Relaxed surfaces of Li11S16TaSb3Rb (P21)

Miller indices refer to the conventional cell with roughly a = 7.9 Å, b = 6.4 Å, c = 29.1 Å, beta = 93.9°. A slab's termination, or an adsorbate's site, needn't be the most stable one. Unless it was free, the lattice is the bulk crystal's, which may come from another functional.

A (110) slab (66 Li, 6 Rb, 96 S, 18 Sb and 6 Ta atoms), relaxed in r2SCAN+rVV10 with the first 88 atoms held:
192
Lattice="10.1609 0 0 -1.6358 29.1833 0 0 0 31.3816" pbc="T T F"
Li 0.408 0.929 12.222
Li 5.444 5.338 12.416
S 8.382 20.964 12.374
Li 0.335 7.786 12.514
S 3.316 23.198 12.478
S 8.392 27.758 12.634
S 4.947 0.858 12.738
Li 5.299 17.588 12.913
S -0.135 5.424 12.991
Li 0.276 19.743 13.049
S 4.967 7.611 13.115
Rb 5.302 13.559 13.141
Li 5.367 24.358 13.248
S -0.068 12.303 13.291
Li 0.275 26.537 13.349
S -0.211 17.452 13.506
Li 6.993 2.006 13.562
Li 1.913 4.186 13.649
S 4.85 19.842 13.674
Li 6.985 8.8 13.871
S -0.231 24.217 13.864
Li 1.954 10.954 14.017
S 4.805 26.604 14.036
S 1.361 1.877 14.238
S 6.494 4.27 14.29
Rb 1.552 14.961 14.282
Li 6.965 20.759 14.358
Li 1.867 23.207 14.444
S 1.405 8.644 14.49
S 6.54 11.039 14.567
Li 6.932 27.618 14.602
Li 3.488 0.815 14.713
S 6.491 16.193 14.665
S 1.385 20.881 14.93
Li 8.581 5.252 14.959
S 6.493 23.068 15.045
Li 3.508 7.646 15.065
Li 8.71 11.621 15.11
S 1.457 27.637 15.241
S 8.174 0.737 15.345
Sb 8.485 17.262 15.311
Sb 3.348 19.728 15.477
S 3.043 5.295 15.557
S 8.129 7.528 15.672
S 3.253 12.364 15.671
Sb 8.459 24.171 15.691
Ta 3.376 26.542 15.803
Ta -0.069 1.779 16.003
S 2.821 17.509 15.954
Sb 5.014 4.15 16.107
S 7.975 19.406 16.124
Sb -0.048 8.593 16.336
S 2.896 24.377 16.304
Sb 5.074 11.065 16.381
Li 4.973 16.713 16.429
S 7.969 26.351 16.393
S 4.528 1.916 16.611
S 9.606 3.891 16.694
Li -0.214 20.675 16.756
S 4.481 8.859 16.93
S -0.544 15.924 16.872
Li 4.865 23.068 16.872
S -0.501 10.757 17.071
Li -0.168 27.507 17.077
Li 6.551 0.704 17.185
S 4.364 20.739 17.337
Li 1.426 5.113 17.379
S -0.702 22.973 17.441
Li 6.478 7.561 17.477
S 4.374 27.533 17.597
S 0.929 0.633 17.701
Li 1.281 17.363 17.876
S 6.008 5.199 17.954
Li 6.42 19.518 18.012
S 0.949 7.385 18.078
Rb 1.285 13.334 18.104
Li 1.349 24.133 18.211
S 6.075 12.077 18.254
Li 6.418 26.312 18.312
Li 2.976 1.781 18.525
S 5.932 17.226 18.469
Li 8.056 3.96 18.612
S 0.832 19.617 18.637
Li 2.968 8.575 18.834
S 5.912 23.992 18.827
Li 8.097 10.729 18.98
S 0.787 26.379 18.999
S 7.504 1.652 19.201
Rb 0.945 13.856 7.673
S 8.686 20.148 8.649
S 3.683 12.587 8.655
Li 2.873 10.402 8.833
S 3.547 24.382 8.905
S 8.444 26.91 9.083
S 5.126 1.986 9.276
S 0.125 4.545 9.294
Rb 5.476 15.126 9.268
S 5.079 9.008 9.443
Li 9.101 17.893 9.356
Li 8.544 24.545 9.361
Li 3.452 26.684 9.408
Li 0.039 2.226 9.602
S 0.482 11.354 9.615
Li 5.078 4.336 9.674
Li 5.338 11.442 9.866
S 0.32 16.107 9.915
Li 0.413 20.805 9.898
S 5.216 20.869 9.938
Sb 2.451 17.304 10.129
S 0.161 23.201 10.157
S 1.885 0.88 10.33
Li 7.068 8.094 10.382
Li 5.057 23.159 10.371
S 5.222 27.844 10.431
S 6.831 5.663 10.482
Sb 7.281 19.996 10.521
S 1.865 7.882 10.641
Li 2.378 12.439 10.574
Li -0.149 27.757 10.627
S 7.293 12.652 10.682
Li 6.642 0.974 10.792
S 7.009 17.68 10.832
Sb 2.146 24.277 10.753
Li 1.61 5.567 10.872
Ta 7.17 26.787 10.929
Ta 3.776 1.933 11.064
Sb 8.827 4.489 11.13
S 1.735 19.405 11.147
S 6.889 24.531 11.229
S 1.766 26.571 11.282
Sb 3.848 8.805 11.44
Sb 9.109 11.345 11.37
S 8.559 2.088 11.483
S 3.449 4.135 11.578
Li 8.934 16.416 11.733
Li 3.637 20.634 11.81
S 8.497 9.116 11.925
S 3.551 16.102 11.891
Li 8.801 23.234 12.1
S 3.529 10.985 12.171
Li 3.613 27.665 12.392
S 2.46 4.026 19.202
Li 2.904 20.615 19.324
S 2.382 16.016 19.405
S 7.802 8.338 19.493
S 2.497 10.814 19.64
Li 7.974 23.036 19.551
Li 2.861 27.273 19.741
Li 4.566 4.962 19.858
Rb 7.487 14.772 19.938
S 7.568 20.585 19.891
S 2.47 22.885 19.897
Li 4.791 11.254 20.136
S 7.543 27.453 20.118
S 4.164 0.484 20.191
Li 9.759 7.143 20.18
Sb 4.323 17.087 20.173
S 9.137 4.897 20.491
S 4.252 7.293 20.482
S 9.449 12.228 20.522
Sb -0.56 19.613 20.533
Sb 4.453 23.909 20.715
Li 9.032 0.601 20.821
Ta -0.696 26.344 20.771
Ta 6.025 1.589 20.937
Sb 0.613 10.385 20.946
S 3.923 19.252 21.044
Sb 1.012 3.897 21.058
Sb 6.218 8.34 21.296
S -0.782 17.277 21.273
S -1.161 24.204 21.354
S 3.912 26.036 21.478
Li 5.877 20.584 21.595
S 5.457 3.679 21.721
Li 0.849 22.982 21.659
Li 2.365 15.527 21.772
Li 2.518 0.281 21.885
S 4.872 15.68 21.917
Li 5.891 27.26 21.851
S 0.696 1.834 22.024
S 5.967 10.509 21.983
S 1.123 7.322 22.137
Li 7.495 4.865 22.248
S 0.365 20.676 22.355
S 7.087 0.425 22.518
Li 2.047 18.984 22.543
S 5.272 22.67 22.455
Li 4.52 5.961 22.553
S 0.169 27.346 22.554
S 1.832 5.526 22.739
S 0.663 16.996 22.699
S 6.743 6.958 23.095

A (102) slab (44 Li, 4 Rb, 64 S, 12 Sb and 4 Ta atoms), relaxed in r2SCAN+rVV10 with the first 58 atoms held:
128
Lattice="6.3895 0 0 0 34.2126 0 0 0 30.3034" pbc="T T F"
Li 4.258 10.979 12.164
S 1.815 11.112 12.221
S 1.779 3.108 12.299
S 1.969 7.069 12.301
Ta 4.242 7.054 12.311
Li 4.231 3.124 12.415
Rb 1.421 22.446 12.36
S 1.815 33.602 12.377
Li 4.277 33.468 12.457
Li 4.261 29.377 12.572
S 1.822 29.554 12.641
S 1.839 25.546 12.72
Sb 4.169 25.454 12.776
Li 1.103 18.888 14.239
Li 1.057 15.086 14.273
S 5.027 18.831 14.257
Sb 1.043 11.143 14.435
S 5.086 11.172 14.411
S 5.016 15.028 14.414
S 4.973 7.123 14.469
Li 1.035 7.22 14.533
S 5.014 3.145 14.714
Li 1.092 3.185 14.688
Li 1.058 33.548 14.682
Li 0.876 26.083 14.752
S 5.092 29.642 14.813
S 5.01 33.52 14.825
Sb 1.052 29.631 14.858
S 4.959 25.527 14.991
S 1.764 21.09 15.312
Sb 4.247 16.985 15.446
S 1.815 13.096 15.478
S 1.898 16.974 15.49
Li 4.286 9.219 15.615
S 1.819 9.26 15.589
Li 4.253 13.069 15.621
Li 4.07 20.534 15.552
Li 4.23 5.184 15.771
S 1.778 5.282 15.834
S 1.891 1.232 15.892
Sb 4.238 1.261 15.869
S 1.821 31.589 15.889
S 1.832 27.786 16.047
Li 4.252 31.531 16.03
Li 4.298 27.728 16.065
Sb 0.974 21.163 17.527
S 5.034 21.071 17.583
S 5.016 17.063 17.663
Li 1.066 17.239 17.731
Li 1.082 13.149 17.846
Li 1.037 9.28 17.888
S 5.01 13.015 17.926
Rb 4.616 24.171 17.943
S 5.163 5.335 18.002
Ta 1.047 5.35 17.992
S 4.974 9.296 18.004
S 5.01 1.293 18.083
Li 1.064 1.425 18.139
Sb 1.222 25.38 7.614
Li 5.38 22.922 7.871
S 5.014 33.079 7.879
S 5.234 25.24 7.982
S 5.101 29.282 8.075
S 3.202 22.005 8.447
Li 1.081 29.109 8.397
Li 0.974 33.233 8.364
S 1.541 23.179 8.943
S 1.768 1.183 9.104
S 1.973 31.187 9.11
Sb 4.344 31.216 9.114
Li 4.116 0.637 9.189
S 1.946 27.031 9.19
Li 4.37 27.228 9.158
Li 3.797 24.044 9.703
S 5.434 14.169 10.194
S 5.466 16.255 10.261
Sb 1.512 16.934 10.54
Rb 4.448 19.522 10.942
Ta 1.048 1.213 11.247
S 4.956 8.879 11.152
Li 1.05 13.388 11.222
S 5.157 1.201 11.256
S 4.939 5.177 11.271
Li 0.922 5.123 11.395
S 5.048 31.372 11.356
Li 1.108 31.467 11.38
Li 0.917 9.008 11.457
S 5.017 27.267 11.539
Li 1.08 27.413 11.478
S 1.283 19.012 11.743
S 4.672 23.389 11.807
Li 4.409 15.161 12.111
S 2.066 15.247 12.151
S 5.261 31.37 18.152
Li 1.214 31.456 18.192
S 1.478 23.228 18.496
S 4.477 27.605 18.56
Li 4.112 3.396 18.847
Li 4.274 19.204 18.825
S 1.822 19.35 18.764
Li 4.117 7.282 18.908
Li 4.303 15.15 18.923
S 1.853 15.245 18.947
S 1.744 7.227 19.032
S 1.962 11.203 19.047
Ta 4.243 11.192 19.056
Li 4.244 33.229 19.081
S 1.761 3.525 19.151
Rb 1.253 27.095 19.362
Sb 4.707 29.683 19.763
S 2.271 30.362 20.043
S 2.24 32.448 20.109
Li 0.602 22.573 20.6
Li 0.921 11.767 21.115
Li 1.176 19.388 21.146
S 5.14 19.586 21.114
S 4.963 11.221 21.199
Sb 1.149 15.401 21.189
S 5.168 15.43 21.193
S 4.735 23.438 21.361
Li 4.169 13.383 21.94
Li 4.276 17.508 21.906
S 0.007 24.612 21.856
S 1.906 17.335 22.229
S 2.039 21.377 22.322
S 1.819 13.538 22.425
Li 2.185 23.695 22.432
Sb 4.417 21.237 22.69
